Relaxed structures from a DFT study of a free-standing (001) film of 6 cation layers cut from monoclinic (P21/c) HfO2; with 2 HF taken up on each face per 26 Å² cell

They can include metastable forms, forms that only their symmetry keeps from distorting, and reference structures, such as a clean host or a free molecule. Many lattices were held, and may come from another functional. Learned potentials proposed many of the starting structures, and made any amorphous part.

A film (4 F, 4 H, 12 Hf and 24 O atoms), relaxed in r2SCAN+rVV10:
44
Lattice="5.0868 0 0 0 5.1829 0 0 0 31.2" pbc="T T F"
F 2.352 0.715 7.023
H 4.388 1.521 7.067
F 3.954 3.764 7.873
H 0.775 4.797 7.893
O 4.622 1.273 7.971
O 1.208 4.314 8.618
Hf 2.972 0.245 8.825
Hf 0.041 2.777 9.351
O 1.795 1.739 9.578
O 3.563 3.944 10.318
O 4.098 1.255 10.488
O 0.78 3.425 11.233
Hf 2.514 2.37 11.478
Hf 4.7 4.962 11.92
O 1.358 0.828 12.163
O 3.137 3.836 12.905
O 3.652 1.335 13.085
O 0.335 4.352 13.839
Hf 2.078 0.211 14.072
Hf 4.275 2.8 14.512
O 0.936 1.766 14.745
O 2.707 3.926 15.494
O 3.222 1.243 15.678
O 4.986 3.398 16.44
Hf 1.653 2.371 16.664
Hf 3.849 4.964 17.102
O 0.519 0.801 17.321
O 2.28 3.838 18.089
O 2.797 1.341 18.261
O 4.552 4.378 19.036
Hf 1.23 0.211 19.245
Hf 3.428 2.795 19.69
O 0.106 1.809 19.875
O 1.845 3.896 20.68
O 2.353 1.195 20.84
O 4.108 3.398 21.63
Hf 0.818 2.437 21.798
F 4.711 0.827 22.258
Hf 2.918 4.932 22.368
O 1.261 3.949 23.2
O 2.022 1.454 23.271
H 0.517 4.377 23.662
F 3.81 4.569 24.094
H 2.091 1.766 24.177

A film (4 F, 4 H, 12 Hf and 24 O atoms), relaxed in r2SCAN+rVV10:
44
Lattice="5.0868 0 0 0 5.1829 0 0 0 31.2" pbc="T T F"
H 3.826 3.408 7.016
F 2.112 0.611 7.097
H 0.318 0.799 7.53
O 3.9 3.723 7.92
O 4.66 1.228 7.993
Hf 3.003 0.245 8.823
F 1.213 4.345 8.924
Hf 0.017 2.74 9.393
O 1.813 1.778 9.562
O 3.57 3.983 10.35
O 4.077 1.282 10.511
O 0.73 3.373 11.314
Hf 2.494 2.385 11.501
Hf 4.692 4.969 11.946
O 1.37 0.801 12.154
O 3.126 3.84 12.928
O 3.644 1.344 13.099
O 0.314 4.385 13.875
Hf 2.074 0.217 14.088
Hf 4.272 2.807 14.526
O 0.944 1.792 14.742
O 2.704 3.937 15.51
O 3.221 1.252 15.69
O 4.981 3.397 16.458
Hf 1.653 2.382 16.674
Hf 3.851 4.972 17.112
O 0.524 0.804 17.325
O 2.281 3.845 18.1
O 2.799 1.349 18.272
O 4.555 4.388 19.045
Hf 1.232 0.22 19.254
Hf 3.43 2.805 19.699
O 0.108 1.816 19.886
O 1.848 3.907 20.689
O 2.355 1.207 20.85
O 4.112 3.412 21.638
Hf 0.822 2.449 21.808
F 4.711 0.845 22.278
Hf 2.922 4.944 22.378
O 1.265 3.962 23.207
O 2.024 1.466 23.281
H 0.52 4.39 23.67
F 3.813 4.577 24.103
H 2.099 1.782 24.184

A film (4 F, 4 H, 12 Hf and 24 O atoms), relaxed in r2SCAN+rVV10:
44
Lattice="5.0868 0 0 0 5.1829 0 0 0 31.1" pbc="T T F"
F 2.386 0.754 6.988
H 3.676 3.317 6.981
O 3.92 3.701 7.828
H 0.791 4.734 7.82
F 4.681 1.219 7.988
O 1.213 4.324 8.59
Hf 2.985 0.228 8.768
Hf 0.046 2.766 9.317
O 1.797 1.733 9.528
O 3.575 3.959 10.285
O 4.088 1.268 10.451
O 0.789 3.443 11.17
Hf 2.514 2.374 11.431
Hf 4.699 4.968 11.877
O 1.35 0.845 12.127
O 3.136 3.838 12.863
O 3.649 1.335 13.048
O 0.344 4.338 13.78
Hf 2.077 0.214 14.031
Hf 4.273 2.804 14.471
O 0.924 1.751 14.719
O 2.706 3.929 15.454
O 3.217 1.249 15.646
O 4.998 3.425 16.381
Hf 1.649 2.373 16.628
Hf 3.846 4.964 17.068
O 0.496 0.834 17.314
O 2.274 3.842 18.053
O 2.787 1.339 18.237
O 4.57 4.34 18.975
Hf 1.224 0.212 19.223
Hf 3.411 2.804 19.664
O 0.057 1.745 19.914
O 1.829 3.917 20.653
O 2.363 1.229 20.824
O 4.132 3.434 21.564
Hf 0.798 2.395 21.792
Hf 2.955 4.928 22.317
O 4.721 0.858 22.525
H 0.069 0.371 23.248
O 1.304 3.901 23.172
F 1.976 1.411 23.269
H 1.54 3.653 24.075
F 3.574 4.457 24.119
